Relaxed surfaces of CoSbSe (P213)

Miller indices refer to the conventional cell with roughly a = 6.0 Å. A slab's termination, or an adsorbate's site, needn't be the most stable one. Unless it was free, the lattice is the bulk crystal's, which may come from another functional.

A (100) slab (8 Co, 8 Sb and 8 Se atoms), relaxed in r2SCAN:
24
Lattice="6.0063 0 0 0 6.0063 0 0 0 24.829" pbc="T T F"
Sb 5.453 2.412 7.177
Se 2.393 3.732 7.258
Co 4.439 4.541 8.007
Co 1.562 1.657 8.185
Se 3.781 0.769 8.541
Sb 0.75 5.299 8.626
Se 0.672 2.269 10.196
Sb 3.659 3.73 10.17
Co 4.514 1.457 10.85
Co 1.389 4.469 10.961
Sb 2.225 0.735 11.67
Se 5.202 5.263 11.659
Sb 5.228 2.268 13.159
Se 2.199 3.746 13.17
Co 4.392 4.541 13.868
Co 1.51 1.546 13.979
Se 3.675 0.735 14.633
Sb 0.655 5.28 14.659
Sb 3.753 3.71 16.203
Se 0.778 2.234 16.288
Co 4.566 1.346 16.644
Co 1.436 4.469 16.822
Se 5.397 5.278 17.571
Sb 2.45 0.591 17.652

A (201) slab (16 Co, 16 Sb and 16 Se atoms), relaxed in r2SCAN:
48
Lattice="6.0063 0 0 0 13.4306 0 0 0 24.9797" pbc="T T F"
Se 5.015 2.495 8.041
Sb 1.543 9.093 8.031
Sb 5.904 12.699 8.088
Se 0.509 5.706 8.177
Se 2.695 0.13 8.412
Co 4.462 4.666 8.492
Co 0.938 1.551 8.715
Se 3.94 10.321 8.738
Sb 2.143 3.709 8.776
Sb 3.495 6.954 8.784
Co 1.875 11.427 9.072
Co 4.574 0.792 9.714
Co 1.313 7.329 9.86
Se 5.143 7.772 10.731
Sb 5.243 4.404 10.802
Se 0.599 11.08 10.907
Sb 0.687 1.023 11.018
Co 4.45 10.064 11.043
Co 1.507 3.393 11.216
Sb 3.617 12.424 11.302
Se 3.727 2.345 11.455
Se 2.142 5.723 11.471
Sb 2.156 9.04 11.498
Co 4.378 6.143 12.415
Co 1.375 12.66 12.565
Se 0.723 3.027 13.524
Sb 5.159 9.763 13.482
Se 5.145 13.08 13.509
Sb 0.614 6.378 13.678
Co 4.51 1.979 13.764
Co 1.447 8.739 13.936
Sb 3.69 4.349 13.961
Se 3.602 7.723 14.073
Sb 2.24 0.968 14.178
Se 2.14 11.03 14.249
Co 4.316 11.474 15.119
Co 1.571 4.58 15.266
Co 4.878 7.376 15.908
Sb 5.146 1.663 16.204
Se 0.936 8.482 16.242
Sb 0.492 11.849 16.196
Co 3.942 3.821 16.264
Co 1.459 0.706 16.488
Se 5.698 5.242 16.568
Se 3.512 13.097 16.802
Se 2.012 2.877 16.939
Sb 2.901 6.104 16.892
Sb 4.546 9.71 16.949

A (210) slab (16 Co, 16 Sb and 16 Se atoms), relaxed in r2SCAN:
48
Lattice="6.0063 0 0 0 13.4306 0 0 0 24.3699" pbc="T T F"
Sb 2.416 9.053 7.132
Sb 1.38 5.511 7.154
Co 4.605 10.134 7.611
Se 0.701 11.019 7.748
Se 2.425 1.199 7.769
Co 1.218 3.188 7.825
Se 5.099 3.141 8.452
Se 3.681 6.25 8.51
Co 1.537 7.332 8.897
Co 4.437 0.886 8.975
Sb 5.264 8.373 9.121
Sb 3.674 11.85 9.088
Sb 0.775 0.388 9.765
Sb 2.194 3.658 9.972
Co 4.473 4.701 10.14
Co 1.434 11.362 10.092
Se 2.199 9.06 10.471
Se 0.667 5.715 10.563
Se 5.232 11.109 11.099
Se 3.764 1.019 11.212
Co 4.393 8.785 11.486
Co 1.547 1.969 11.636
Sb 5.272 3.05 11.909
Sb 3.675 6.383 11.851
Sb 0.672 8.39 12.519
Sb 2.269 11.724 12.461
Co 4.55 12.804 12.734
Co 1.39 5.988 12.883
Se 0.761 0.324 13.157
Se 2.229 3.664 13.271
Se 3.67 9.059 13.807
Se 5.203 5.713 13.899
Co 1.47 10.072 14.23
Co 4.438 3.412 14.278
Sb 5.197 11.116 14.398
Sb 3.778 0.955 14.605
Sb 2.261 6.4 15.249
Sb 0.671 2.924 15.282
Co 1.434 0.457 15.395
Co 4.54 7.442 15.472
Se 0.677 8.523 15.86
Se 2.096 11.633 15.918
Co 4.221 11.586 16.545
Se 5.429 0.144 16.601
Se 3.704 3.754 16.621
Co 1.602 4.639 16.759
Sb 5.419 5.72 17.238
Sb 4.383 9.262 17.216

A (110) slab (12 Co, 12 Sb and 12 Se atoms), relaxed in r2SCAN:
36
Lattice="6.0063 0 0 0 8.4942 0 0 0 27.0193" pbc="T T F"
Se 4.753 0 7.261
Sb 2.21 0.955 8.07
Se 0.633 3.173 8.226
Co 4.654 2.03 8.283
Co 4.494 6.591 8.442
Sb 3.728 4.266 9.151
Sb 0.822 6.397 9.194
Co 1.452 4.181 10.265
Sb 5.379 1.065 10.389
Se 3.814 7.439 10.434
Co 1.646 8.467 10.387
Se 2.306 2.113 11.356
Se 5.249 4.27 11.354
Co 4.491 2.209 12.444
Sb 2.291 5.268 12.415
Co 4.579 6.368 12.404
Se 0.786 7.416 12.451
Sb 3.777 0.004 13.52
Sb 0.774 2.119 13.499
Se 3.789 3.202 14.569
Co 1.576 4.25 14.615
Sb 5.294 5.35 14.604
Co 1.488 8.409 14.576
Se 5.309 0.011 15.664
Se 2.246 6.348 15.666
Sb 2.376 1.058 16.631
Co 4.649 2.151 16.632
Se 0.811 3.179 16.586
Co 4.455 6.436 16.754
Sb 3.826 4.22 17.826
Sb 0.724 6.352 17.868
Co 1.491 4.027 18.577
Co 1.651 0.093 18.736
Se 3.636 7.445 18.793
Sb 5.213 1.168 18.949
Se 1.75 2.124 19.758
